Relaxed structures from a DFT study of these cases:
- a top Cr atom (originally bonded to 5 O) carrying 1 SCH3 (the surface has 1 H on its O atoms) on bare Cr2O3(01-12)
- the reaction Cr* + CH3SH(g) → Cr(SCH3)* + H* (on O) at a top Cr atom (originally bonded to 5 O) on bare Cr2O3(01-12)

They can include metastable forms and reference structures, such as a clean host or a free molecule. Learned potentials proposed many of the starting structures, and made any amorphous part.

A slab (60 Cr and 90 O atoms), relaxed in r2SCAN+rVV10 with the first 40 atoms held:
150
Lattice="11.2224 0 0 0.7753 11.764 0 0 0 30" pbc="T T F"
O 6.699 0.381 6.001
O 8.781 2.297 6
O 2.366 2.734 6.001
O 4.447 4.649 6.001
O 9.254 5.087 6.001
O 11.336 7.002 6
O 4.92 7.439 6.001
O 7.002 9.354 6
O 11.809 9.793 6
O 2.668 11.708 6
Cr 8.528 0.431 6.454
Cr 0.94 1.505 6.454
Cr 4.194 2.784 6.455
Cr 7.828 3.858 6.454
Cr 11.083 5.137 6.454
Cr 3.494 6.21 6.454
Cr 6.749 7.489 6.454
Cr 10.383 8.564 6.454
Cr 2.415 9.842 6.454
Cr 6.048 10.916 6.454
O 10.481 0.625 7.013
O 4.371 0.895 7.015
O 6.147 2.977 7.014
O 11.26 3.249 7.014
O 1.813 5.33 7.013
O 6.926 5.601 7.015
O 8.702 7.683 7.013
O 2.592 7.954 7.014
O 4.368 10.035 7.013
O 9.481 10.307 7.014
Cr 6.224 1.165 7.738
Cr 9.699 2.325 7.737
Cr 1.89 3.519 7.738
Cr 5.364 4.678 7.737
Cr 8.779 5.871 7.738
Cr 1.031 7.031 7.737
Cr 4.445 8.223 7.737
Cr 7.92 9.383 7.737
Cr 11.334 10.577 7.737
Cr 3.585 11.736 7.737
O 8.145 1.101 8.207
O 1.71 1.549 8.207
O 3.811 3.454 8.208
O 8.599 3.901 8.207
O 10.7 5.807 8.207
O 4.264 6.254 8.207
O 6.365 8.159 8.207
O 11.154 8.608 8.207
O 2.032 10.512 8.207
O 6.819 10.96 8.207
O 5.558 1.51 9.574
O 10.351 1.955 9.573
O 1.224 3.862 9.574
O 6.016 4.308 9.573
O 8.112 6.215 9.574
O 1.682 6.659 9.573
O 3.778 8.568 9.574
O 8.571 9.013 9.573
O 10.667 10.921 9.573
O 4.237 11.366 9.573
Cr 8.82 0.724 10.004
Cr 1.025 1.909 10.004
Cr 4.486 3.076 10.004
Cr 7.914 4.262 10.004
Cr 11.375 5.429 10.004
Cr 3.58 6.614 10.004
Cr 7.041 7.782 10.004
Cr 10.468 8.968 10.004
Cr 2.707 10.135 10.004
Cr 6.135 11.32 10.004
O 1.125 0.082 10.692
O 2.899 2.164 10.692
O 8.013 2.435 10.692
O 9.788 4.517 10.692
O 3.679 4.787 10.693
O 5.454 6.869 10.692
O 10.567 7.14 10.692
O 1.121 9.222 10.691
O 6.233 9.493 10.692
O 8.009 11.575 10.692
Cr 2.999 0.336 11.381
Cr 6.427 1.522 11.38
Cr 9.887 2.689 11.381
Cr 2.092 3.875 11.381
Cr 5.554 5.042 11.38
Cr 8.981 6.228 11.381
Cr 1.219 7.395 11.38
Cr 4.648 8.58 11.381
Cr 8.108 9.748 11.38
Cr 11.536 10.933 11.38
O 4.897 0.291 11.812
O 9.689 0.736 11.811
O 0.562 2.644 11.812
O 5.355 3.089 11.811
O 7.451 4.997 11.812
O 1.021 5.442 11.811
O 3.117 7.35 11.811
O 7.909 7.795 11.811
O 10.006 9.703 11.812
O 3.576 10.147 11.811
O 2.315 0.699 13.177
O 7.103 1.145 13.177
O 9.202 3.051 13.177
O 2.769 3.499 13.177
O 4.869 5.404 13.177
O 9.658 5.852 13.177
O 0.536 7.757 13.177
O 5.324 8.204 13.178
O 7.424 10.11 13.177
O 0.99 10.557 13.177
Cr 9.023 1.083 13.647
Cr 1.216 2.275 13.648
Cr 4.689 3.435 13.647
Cr 8.104 4.628 13.648
Cr 11.578 5.788 13.648
Cr 3.77 6.981 13.647
Cr 7.244 8.141 13.647
Cr 10.658 9.333 13.648
Cr 2.91 10.494 13.647
Cr 6.324 11.686 13.648
O 10.877 1.353 14.369
O 4.767 1.624 14.371
O 6.543 3.705 14.37
O 0.433 3.976 14.371
O 2.209 6.059 14.369
O 7.322 6.329 14.371
O 9.098 8.411 14.369
O 2.988 8.682 14.371
O 4.763 10.763 14.369
O 9.876 11.035 14.371
Cr 3.087 0.744 14.93
Cr 6.721 1.818 14.929
Cr 9.975 3.096 14.93
Cr 2.386 4.171 14.93
Cr 5.642 5.449 14.93
Cr 9.275 6.523 14.93
Cr 1.307 7.803 14.93
Cr 4.94 8.876 14.931
Cr 8.196 10.156 14.929
Cr 11.83 11.229 14.929
O 8.549 1.868 15.383
O 2.134 2.305 15.383
O 4.215 4.221 15.383
O 9.023 4.658 15.383
O 11.104 6.574 15.383
O 4.689 7.01 15.383
O 6.769 8.928 15.382
O 11.576 9.364 15.383
O 2.436 11.279 15.383
O 7.242 11.717 15.383

A slab (1 C, 60 Cr, 4 H, 90 O and 1 S atoms), relaxed in r2SCAN+rVV10 with the first 40 atoms held:
156
Lattice="11.2224 0 0 0.7753 11.764 0 0 0 30" pbc="T T F"
O 6.699 0.381 6.001
O 8.781 2.297 6
O 2.366 2.734 6.001
O 4.447 4.649 6.001
O 9.254 5.087 6.001
O 11.336 7.002 6
O 4.92 7.439 6.001
O 7.002 9.354 6
O 11.809 9.793 6
O 2.668 11.708 6
Cr 8.528 0.431 6.454
Cr 0.94 1.505 6.454
Cr 4.194 2.784 6.455
Cr 7.828 3.858 6.454
Cr 11.083 5.137 6.454
Cr 3.494 6.21 6.454
Cr 6.749 7.489 6.454
Cr 10.383 8.564 6.454
Cr 2.415 9.842 6.454
Cr 6.048 10.916 6.454
O 10.481 0.625 7.013
O 4.371 0.895 7.015
O 6.147 2.977 7.014
O 11.26 3.249 7.014
O 1.813 5.33 7.013
O 6.926 5.601 7.015
O 8.702 7.683 7.013
O 2.592 7.954 7.014
O 4.368 10.035 7.013
O 9.481 10.307 7.014
Cr 6.224 1.165 7.738
Cr 9.699 2.325 7.737
Cr 1.89 3.519 7.738
Cr 5.364 4.678 7.737
Cr 8.779 5.871 7.738
Cr 1.031 7.031 7.737
Cr 4.445 8.223 7.737
Cr 7.92 9.383 7.737
Cr 11.334 10.577 7.737
Cr 3.585 11.736 7.737
O 8.145 1.103 8.207
O 1.712 1.55 8.207
O 3.811 3.456 8.207
O 8.6 3.902 8.206
O 10.699 5.808 8.205
O 4.265 6.255 8.208
O 6.365 8.16 8.207
O 11.156 8.609 8.205
O 2.032 10.514 8.207
O 6.821 10.96 8.206
O 5.559 1.514 9.573
O 10.355 1.958 9.572
O 1.229 3.866 9.577
O 6.018 4.312 9.575
O 8.112 6.221 9.572
O 1.687 6.666 9.572
O 3.784 8.572 9.58
O 8.573 9.015 9.573
O 10.669 10.926 9.574
O 4.24 11.369 9.574
Cr 8.825 0.728 10.004
Cr 1.029 1.914 10.006
Cr 4.486 3.08 10.002
Cr 7.918 4.267 10.002
Cr 11.381 5.436 10.001
Cr 3.579 6.618 10.001
Cr 7.043 7.787 10.004
Cr 10.471 8.974 10.003
Cr 2.707 10.14 10.003
Cr 6.137 11.324 10.002
O 1.127 0.085 10.694
O 2.903 2.168 10.696
O 8.016 2.441 10.691
O 9.791 4.522 10.689
O 3.681 4.793 10.696
O 5.457 6.873 10.696
O 10.567 7.145 10.687
O 1.123 9.228 10.693
O 6.237 9.498 10.694
O 8.013 11.579 10.691
Cr 3 0.341 11.382
Cr 6.432 1.526 11.376
Cr 9.893 2.694 11.379
Cr 2.095 3.879 11.39
Cr 5.556 5.045 11.379
Cr 8.985 6.234 11.378
Cr 1.205 7.405 11.396
Cr 4.655 8.585 11.382
Cr 8.119 9.752 11.38
Cr 11.538 10.934 11.385
O 4.9 0.298 11.807
O 9.693 0.741 11.811
O 0.566 2.649 11.814
O 5.353 3.091 11.806
O 7.452 5.002 11.807
O 1.024 5.447 11.803
O 3.119 7.36 11.814
O 7.912 7.799 11.812
O 10.012 9.701 11.808
O 3.581 10.149 11.808
O 2.313 0.704 13.178
O 7.112 1.153 13.174
O 9.214 3.057 13.176
O 2.764 3.504 13.196
O 4.864 5.411 13.183
O 9.656 5.861 13.173
O 0.549 7.759 13.182
O 5.32 8.202 13.201
O 7.434 10.114 13.176
O 0.996 10.559 13.18
Cr 4.673 3.424 13.633
Cr 8.123 4.634 13.634
Cr 11.586 5.821 13.64
Cr 3.748 6.993 13.611
Cr 7.253 8.148 13.649
Cr 2.902 10.496 13.64
Cr 6.342 11.698 13.635
Cr 9.035 1.082 13.651
Cr 1.214 2.285 13.658
Cr 10.686 9.309 13.656
O 6.551 3.703 14.338
O 2.225 6.047 14.332
O 4.775 10.778 14.342
O 10.88 1.352 14.377
O 4.77 1.623 14.366
O 0.438 3.987 14.375
O 7.311 6.331 14.366
O 9.095 8.412 14.376
O 3.011 8.683 14.366
O 9.885 11.036 14.37
Cr 3.079 0.755 14.933
Cr 6.726 1.814 14.931
Cr 9.982 3.099 14.93
Cr 5.686 5.373 14.907
Cr 9.274 6.526 14.93
Cr 4.936 8.96 14.913
Cr 8.216 10.161 14.928
Cr 11.833 11.213 14.943
Cr 2.373 4.19 14.973
Cr 1.365 7.768 15.097
O 8.55 1.872 15.382
O 2.127 2.306 15.399
O 4.242 4.203 15.383
O 9.015 4.657 15.378
O 11.084 6.55 15.372
O 4.699 6.998 15.444
O 6.758 8.952 15.377
O 11.571 9.364 15.386
O 2.45 11.272 15.381
O 7.252 11.721 15.376
H 3.955 6.971 16.156
H 1.023 5.274 16.722
H 2.797 4.875 17.03
S 2.308 7.259 17.216
C 1.92 5.479 17.318
H 1.698 5.2 18.348

A slab (1 C, 60 Cr, 4 H, 90 O and 1 S atoms), relaxed in r2SCAN+rVV10 with the first 40 atoms held:
156
Lattice="11.2224 0 0 0.7753 11.764 0 0 0 30" pbc="T T F"
O 6.699 0.381 6.001
O 8.781 2.297 6
O 2.366 2.734 6.001
O 4.447 4.649 6.001
O 9.254 5.087 6.001
O 11.336 7.002 6
O 4.92 7.439 6.001
O 7.002 9.354 6
O 11.809 9.793 6
O 2.668 11.708 6
Cr 8.528 0.431 6.454
Cr 0.94 1.505 6.454
Cr 4.194 2.784 6.455
Cr 7.828 3.858 6.454
Cr 11.083 5.137 6.454
Cr 3.494 6.21 6.454
Cr 6.749 7.489 6.454
Cr 10.383 8.564 6.454
Cr 2.415 9.842 6.454
Cr 6.048 10.916 6.454
O 10.481 0.625 7.013
O 4.371 0.895 7.015
O 6.147 2.977 7.014
O 11.26 3.249 7.014
O 1.813 5.33 7.013
O 6.926 5.601 7.015
O 8.702 7.683 7.013
O 2.592 7.954 7.014
O 4.368 10.035 7.013
O 9.481 10.307 7.014
Cr 6.224 1.165 7.738
Cr 9.699 2.325 7.737
Cr 1.89 3.519 7.738
Cr 5.364 4.678 7.737
Cr 8.779 5.871 7.738
Cr 1.031 7.031 7.737
Cr 4.445 8.223 7.737
Cr 7.92 9.383 7.737
Cr 11.334 10.577 7.737
Cr 3.585 11.736 7.737
O 8.145 1.102 8.206
O 1.711 1.549 8.208
O 3.81 3.456 8.207
O 8.6 3.901 8.206
O 10.701 5.805 8.207
O 4.263 6.256 8.209
O 6.366 8.161 8.206
O 11.155 8.61 8.205
O 2.033 10.514 8.207
O 6.821 10.96 8.207
O 5.558 1.513 9.572
O 10.354 1.956 9.57
O 1.227 3.866 9.577
O 6.015 4.313 9.575
O 8.117 6.217 9.574
O 1.688 6.657 9.563
O 3.784 8.573 9.577
O 8.579 9.013 9.571
O 10.668 10.923 9.576
O 4.241 11.374 9.574
Cr 8.822 0.727 10
Cr 1.028 1.917 10.005
Cr 4.486 3.084 10.003
Cr 7.914 4.268 10
Cr 11.382 5.438 10.01
Cr 3.572 6.624 10.012
Cr 7.045 7.782 10.001
Cr 10.475 8.962 10.003
Cr 2.71 10.135 9.995
Cr 6.14 11.318 10.003
O 1.131 0.087 10.694
O 2.9 2.169 10.69
O 8.016 2.438 10.686
O 9.79 4.517 10.689
O 3.678 4.792 10.695
O 5.458 6.869 10.691
O 10.561 7.136 10.67
O 1.127 9.231 10.687
O 6.246 9.494 10.696
O 8.014 11.576 10.692
Cr 3.005 0.351 11.372
Cr 6.428 1.528 11.369
Cr 9.894 2.695 11.37
Cr 2.089 3.889 11.388
Cr 5.547 5.049 11.386
Cr 8.994 6.228 11.388
Cr 1.203 7.4 11.397
Cr 4.665 8.562 11.398
Cr 8.124 9.743 11.378
Cr 11.539 10.928 11.371
O 4.899 0.296 11.808
O 9.692 0.737 11.804
O 0.564 2.651 11.815
O 5.354 3.089 11.808
O 7.448 4.999 11.805
O 1.02 5.451 11.832
O 3.118 7.363 11.829
O 7.917 7.795 11.803
O 10.029 9.682 11.826
O 3.596 10.156 11.799
O 0.515 7.751 13.118
O 2.325 0.7 13.201
O 7.098 1.152 13.17
O 9.196 3.058 13.162
O 2.774 3.47 13.174
O 4.846 5.403 13.184
O 9.664 5.857 13.192
O 5.332 8.193 13.186
O 7.432 10.109 13.171
O 1.01 10.557 13.174
Cr 9.008 1.103 13.618
Cr 4.687 3.437 13.641
Cr 8.098 4.627 13.624
Cr 7.233 8.141 13.63
Cr 10.736 9.251 13.629
Cr 2.944 10.516 13.565
Cr 6.337 11.677 13.632
Cr 1.225 2.3 13.653
Cr 0.433 5.904 13.697
Cr 3.722 6.969 13.694
O 10.868 1.379 14.335
O 2.251 5.961 14.349
O 7.293 6.323 14.333
O 4.771 10.761 14.337
O 9.866 11.04 14.315
O 4.757 1.61 14.362
O 6.542 3.695 14.351
O 0.438 4 14.39
O 9.134 8.409 14.365
O 3.041 8.747 14.415
Cr 3.147 0.732 14.945
Cr 6.724 1.817 14.925
Cr 9.973 3.13 14.909
Cr 2.398 4.171 14.917
Cr 5.627 5.437 14.932
Cr 9.181 6.513 14.91
Cr 8.213 10.136 14.917
Cr 11.698 11.295 14.85
Cr 4.992 8.874 15.022
O 8.552 1.873 15.367
O 2.139 2.246 15.392
O 4.228 4.192 15.388
O 8.984 4.657 15.383
O 4.684 6.989 15.398
O 6.847 8.89 15.393
O 2.353 11.178 15.417
O 7.25 11.706 15.378
O 11.011 6.561 15.494
O 11.632 9.419 15.47
H 11.306 7.485 15.576
Cr 2.211 9.369 15.955
H 5.467 11.44 16.812
H 2.98 0.072 17.307
S 4.205 9.428 17.26
C 4.628 11.196 17.474
H 4.953 11.351 18.502

A slab (1 C, 60 Cr, 4 H, 90 O and 1 S atoms), relaxed in r2SCAN+rVV10 with the first 40 atoms held:
156
Lattice="11.2224 0 0 0.7753 11.764 0 0 0 30" pbc="T T F"
O 6.699 0.381 6.001
O 8.781 2.297 6
O 2.366 2.734 6.001
O 4.447 4.649 6.001
O 9.254 5.087 6.001
O 11.336 7.002 6
O 4.92 7.439 6.001
O 7.002 9.354 6
O 11.809 9.793 6
O 2.668 11.708 6
Cr 8.528 0.431 6.454
Cr 0.94 1.505 6.454
Cr 4.194 2.784 6.455
Cr 7.828 3.858 6.454
Cr 11.083 5.137 6.454
Cr 3.494 6.21 6.454
Cr 6.749 7.489 6.454
Cr 10.383 8.564 6.454
Cr 2.415 9.842 6.454
Cr 6.048 10.916 6.454
O 10.481 0.625 7.013
O 4.371 0.895 7.015
O 6.147 2.977 7.014
O 11.26 3.249 7.014
O 1.813 5.33 7.013
O 6.926 5.601 7.015
O 8.702 7.683 7.013
O 2.592 7.954 7.014
O 4.368 10.035 7.013
O 9.481 10.307 7.014
Cr 6.224 1.165 7.738
Cr 9.699 2.325 7.737
Cr 1.89 3.519 7.738
Cr 5.364 4.678 7.737
Cr 8.779 5.871 7.738
Cr 1.031 7.031 7.737
Cr 4.445 8.223 7.737
Cr 7.92 9.383 7.737
Cr 11.334 10.577 7.737
Cr 3.585 11.736 7.737
O 8.144 1.103 8.206
O 1.712 1.55 8.207
O 3.81 3.457 8.207
O 8.6 3.902 8.207
O 10.699 5.809 8.206
O 4.265 6.255 8.208
O 6.365 8.161 8.208
O 11.155 8.609 8.205
O 2.032 10.514 8.206
O 6.821 10.96 8.207
O 5.559 1.514 9.573
O 10.353 1.96 9.572
O 1.225 3.868 9.573
O 6.019 4.313 9.576
O 8.114 6.221 9.575
O 1.686 6.668 9.574
O 3.786 8.572 9.58
O 8.572 9.016 9.575
O 10.667 10.926 9.571
O 4.241 11.37 9.572
Cr 8.824 0.729 10.003
Cr 1.028 1.913 10.003
Cr 4.487 3.081 10
Cr 7.919 4.269 10.003
Cr 11.38 5.439 10.004
Cr 3.58 6.619 10.002
Cr 7.044 7.787 10.006
Cr 10.471 8.973 10.004
Cr 2.709 10.138 10.002
Cr 6.138 11.323 10.003
O 1.126 0.085 10.691
O 2.902 2.171 10.691
O 8.014 2.44 10.692
O 9.791 4.525 10.693
O 3.681 4.792 10.694
O 5.457 6.875 10.699
O 10.565 7.145 10.691
O 1.122 9.23 10.693
O 6.235 9.497 10.697
O 8.012 11.58 10.692
Cr 2.999 0.343 11.376
Cr 6.43 1.525 11.377
Cr 9.889 2.696 11.378
Cr 2.09 3.883 11.379
Cr 5.555 5.047 11.378
Cr 8.983 6.236 11.384
Cr 1.202 7.406 11.399
Cr 4.655 8.586 11.388
Cr 8.115 9.751 11.384
Cr 11.534 10.935 11.381
O 4.898 0.296 11.809
O 9.691 0.743 11.809
O 0.563 2.651 11.809
O 5.354 3.091 11.807
O 7.451 5.003 11.811
O 1.022 5.449 11.809
O 3.118 7.358 11.812
O 7.909 7.8 11.816
O 10.009 9.7 11.808
O 3.579 10.152 11.808
O 2.312 0.708 13.17
O 7.107 1.15 13.175
O 9.212 3.061 13.176
O 2.771 3.502 13.177
O 4.868 5.412 13.182
O 9.66 5.865 13.182
O 0.548 7.76 13.19
O 5.316 8.21 13.212
O 7.43 10.112 13.181
O 0.991 10.562 13.174
Cr 9.029 1.086 13.645
Cr 1.211 2.285 13.646
Cr 4.68 3.426 13.631
Cr 8.125 4.64 13.638
Cr 3.749 6.995 13.605
Cr 2.899 10.502 13.632
Cr 6.335 11.693 13.639
Cr 11.591 5.828 13.655
Cr 7.245 8.147 13.659
Cr 10.681 9.311 13.656
O 6.553 3.701 14.341
O 2.231 6.051 14.349
O 3.005 8.687 14.346
O 10.877 1.36 14.366
O 4.772 1.627 14.363
O 0.443 3.987 14.371
O 7.315 6.329 14.379
O 9.095 8.412 14.383
O 4.765 10.775 14.353
O 9.877 11.039 14.365
Cr 3.084 0.759 14.921
Cr 6.729 1.811 14.933
Cr 9.986 3.103 14.929
Cr 2.386 4.179 14.929
Cr 5.685 5.369 14.908
Cr 9.291 6.526 14.945
Cr 8.209 10.157 14.932
Cr 11.817 11.228 14.929
Cr 4.915 8.952 14.951
Cr 1.372 7.795 15.102
O 8.553 1.873 15.382
O 2.133 2.311 15.382
O 4.233 4.208 15.384
O 9.02 4.657 15.38
O 11.107 6.551 15.395
O 4.687 6.98 15.441
O 6.756 8.942 15.386
O 11.568 9.381 15.385
O 2.433 11.297 15.368
O 7.246 11.72 15.38
H 3.932 6.886 16.129
H 2.936 9.878 16.902
H 4.44 8.888 17.081
S 2.397 7.524 17.223
C 3.388 9.034 17.421
H 3.49 9.269 18.481
